Relaxed structures: LiGaPb2O6

Films of LiGaPb2O6 with (10-10) faces were cut to different thicknesses. Each has the bulk's composition, and bare surfaces. Indices refer to the conventional cell of the ordered crystal (P-31m). The in-plane lattice was held at the bulk's, and all atoms relaxed.

LiGaPb2O6 (P-31m), relaxed in PBEsol (Quantum ESPRESSO):
{"group": "P-31m", "cell": {"a": 5.378, "c": 4.704}, "sites": [["Ga", "1a", 0, 0, 0], ["Li", "1b", 0, 0, 0.5], ["O", "6k", 0, 0.3069, 0.747], ["Pb", "2d", "1/3", "2/3", 0.5]]}

The (10-10) surface of LiGaPb2O6 (P-31m), 4.7 Å film, relaxed in r2SCAN (VASP):
10
Lattice="5.3871 0 0 0 4.7011 0 0 0 16.1113" pbc="T T F"
O 3.733 1.169 6.495
Pb 0 2.351 6.527
O 1.654 3.532 6.495
Ga 2.694 0 8.056
O 1.209 1.185 8.056
Li 2.694 2.351 8.056
O 4.178 3.516 8.056
O 3.733 1.169 9.616
Pb 0 2.351 9.584
O 1.654 3.532 9.616

The (10-10) surface of LiGaPb2O6 (P-31m), 4.7 Å film, relaxed in PBEsol (Quantum ESPRESSO):
10
Lattice="5.3788 0 0 0 4.7051 0 0 0 16.1113" pbc="T T F"
O 3.727 1.181 6.486
Pb 0 2.353 6.537
O 1.652 3.524 6.486
Ga 2.689 0 8.056
O 1.199 1.176 8.056
Li 2.689 2.353 8.056
O 4.18 3.529 8.056
O 3.727 1.181 9.625
Pb 0 2.353 9.574
O 1.652 3.524 9.625

The (10-10) surface of LiGaPb2O6 (P-31m), 9.3 Å film, relaxed in r2SCAN (VASP):
20
Lattice="5.3871 0 0 0 4.7011 0 0 0 20.7783" pbc="T T F"
O 3.851 1.16 6.125
O 1.536 3.541 6.125
Pb 0 2.351 6.229
Li 2.694 2.351 7.041
O 1.293 1.232 7.948
O 4.094 3.469 7.948
Ga 2.694 0 8.547
Pb 0 2.351 9.437
O 3.624 1.166 9.695
O 1.763 3.535 9.695
O 0.931 1.166 11.084
O 4.456 3.535 11.084
Pb 2.694 2.351 11.342
Ga 0 0 12.232
O 3.986 1.232 12.83
O 1.401 3.469 12.83
Li 0 2.351 13.737
Pb 2.694 2.351 14.549
O 1.158 1.16 14.654
O 4.229 3.541 14.654

The (10-10) surface of LiGaPb2O6 (P-31m), 9.3 Å film, relaxed in PBEsol (Quantum ESPRESSO):
20
Lattice="5.3788 0 0 0 4.7051 0 0 0 20.7783" pbc="T T F"
O 3.851 1.168 6.127
O 1.528 3.537 6.127
Pb 0 2.353 6.252
Li 2.689 2.353 7.048
O 1.285 1.233 7.951
O 4.094 3.472 7.951
Ga 2.689 0 8.553
Pb 0 2.353 9.44
O 3.62 1.163 9.706
O 1.759 3.542 9.706
O 0.931 1.163 11.073
O 4.448 3.542 11.073
Pb 2.689 2.353 11.338
Ga 0 0 12.226
O 3.974 1.233 12.828
O 1.405 3.472 12.828
Li 0 2.353 13.73
Pb 2.689 2.353 14.526
O 1.162 1.168 14.651
O 4.217 3.537 14.651

The (10-10) surface of LiGaPb2O6 (P-31m), 14.0 Å film, relaxed in r2SCAN (VASP):
30
Lattice="5.3871 0 0 0 4.7011 0 0 0 25.4453" pbc="T T F"
O 3.848 1.135 6.205
O 1.539 3.566 6.205
Pb 0 2.351 6.322
Li 2.694 2.351 7.067
O 1.267 1.255 7.97
O 4.12 3.446 7.97
Ga 2.694 0 8.414
Pb 0 2.351 9.528
O 3.621 1.133 9.614
O 1.766 3.568 9.614
Pb 2.694 2.351 11.185
O 0.832 1.21 11.266
O 4.556 3.491 11.266
Ga 0 0 12.723
O 3.752 1.177 12.723
Li 0 2.351 12.723
O 1.635 3.524 12.723
O 0.832 1.21 14.179
O 4.556 3.491 14.179
Pb 2.694 2.351 14.26
O 3.621 1.133 15.831
O 1.766 3.568 15.831
Pb 0 2.351 15.918
Ga 2.694 0 17.031
O 1.267 1.255 17.475
O 4.12 3.446 17.475
Li 2.694 2.351 18.378
Pb 0 2.351 19.124
O 3.848 1.135 19.24
O 1.539 3.566 19.24

The (10-10) surface of LiGaPb2O6 (P-31m), 14.0 Å film, relaxed in PBEsol (Quantum ESPRESSO):
30
Lattice="5.3788 0 0 0 4.7051 0 0 0 25.4453" pbc="T T F"
O 3.843 1.146 6.222
O 1.536 3.559 6.222
Pb 0 2.353 6.359
Li 2.689 2.353 7.107
O 1.255 1.253 7.985
O 4.124 3.452 7.985
Ga 2.689 0 8.417
Pb 0 2.353 9.542
O 3.616 1.13 9.626
O 1.763 3.575 9.626
Pb 2.689 2.353 11.187
O 0.831 1.208 11.266
O 4.548 3.497 11.266
Ga 0 0 12.723
O 3.739 1.177 12.723
Li 0 2.353 12.723
O 1.64 3.528 12.723
O 0.831 1.208 14.179
O 4.548 3.497 14.179
Pb 2.689 2.353 14.259
O 3.616 1.13 15.819
O 1.763 3.575 15.819
Pb 0 2.353 15.903
Ga 2.689 0 17.028
O 1.255 1.253 17.461
O 4.124 3.452 17.461
Li 2.689 2.353 18.338
Pb 0 2.353 19.086
O 3.843 1.146 19.223
O 1.536 3.559 19.223

The (10-10) surface of LiGaPb2O6 (P-31m), 18.7 Å film, relaxed in r2SCAN (VASP):
40
Lattice="5.3871 0 0 0 4.7011 0 0 0 30.1123" pbc="T T F"
O 3.842 1.145 6.2
O 1.545 3.556 6.2
Pb 0 2.351 6.309
Li 2.694 2.351 7.1
O 1.265 1.248 7.969
O 4.123 3.453 7.969
Ga 2.694 0 8.429
Pb 0 2.351 9.516
O 3.616 1.141 9.62
O 1.771 3.56 9.62
Pb 2.694 2.351 11.203
O 0.826 1.207 11.251
O 4.561 3.494 11.251
Ga 0 0 12.686
O 3.745 1.185 12.737
Li 0 2.351 12.696
O 1.642 3.516 12.737
O 0.83 1.194 14.131
O 4.557 3.507 14.131
Pb 2.694 2.351 14.298
Pb 0 2.351 15.814
O 3.524 1.194 15.981
O 1.863 3.507 15.981
Ga 2.694 0 17.426
O 1.052 1.185 17.375
Li 2.694 2.351 17.416
O 4.335 3.516 17.375
O 3.52 1.207 18.861
Pb 0 2.351 18.91
O 1.867 3.494 18.861
O 0.923 1.141 20.492
O 4.464 3.56 20.492
Pb 2.694 2.351 20.596
Ga 0 0 21.683
O 3.958 1.248 22.143
O 1.429 3.453 22.143
Li 0 2.351 23.012
Pb 2.694 2.351 23.803
O 1.149 1.145 23.913
O 4.238 3.556 23.913

The (10-10) surface of LiGaPb2O6 (P-31m), 18.7 Å film, relaxed in PBEsol (Quantum ESPRESSO):
40
Lattice="5.3788 0 0 0 4.7051 0 0 0 30.1123" pbc="T T F"
O 3.844 1.149 6.216
O 1.535 3.556 6.216
Pb 0 2.353 6.352
Li 2.689 2.353 7.107
O 1.258 1.251 7.986
O 4.121 3.455 7.986
Ga 2.689 0 8.44
Pb 0 2.353 9.536
O 3.614 1.135 9.641
O 1.765 3.57 9.641
Pb 2.689 2.353 11.21
O 0.827 1.205 11.255
O 4.552 3.5 11.255
Ga 0 0 12.686
O 3.734 1.185 12.742
Li 0 2.353 12.71
O 1.645 3.521 12.742
O 0.832 1.191 14.138
O 4.547 3.515 14.138
Pb 2.689 2.353 14.301
Pb 0 2.353 15.812
O 3.521 1.191 15.975
O 1.858 3.515 15.975
Ga 2.689 0 17.426
O 1.044 1.185 17.37
Li 2.689 2.353 17.403
O 4.334 3.521 17.37
O 3.516 1.205 18.857
Pb 0 2.353 18.902
O 1.863 3.5 18.857
O 0.925 1.135 20.471
O 4.454 3.57 20.471
Pb 2.689 2.353 20.577
Ga 0 0 21.672
O 3.947 1.251 22.126
O 1.432 3.455 22.126
Li 0 2.353 23.006
Pb 2.689 2.353 23.76
O 1.155 1.149 23.896
O 4.224 3.556 23.896
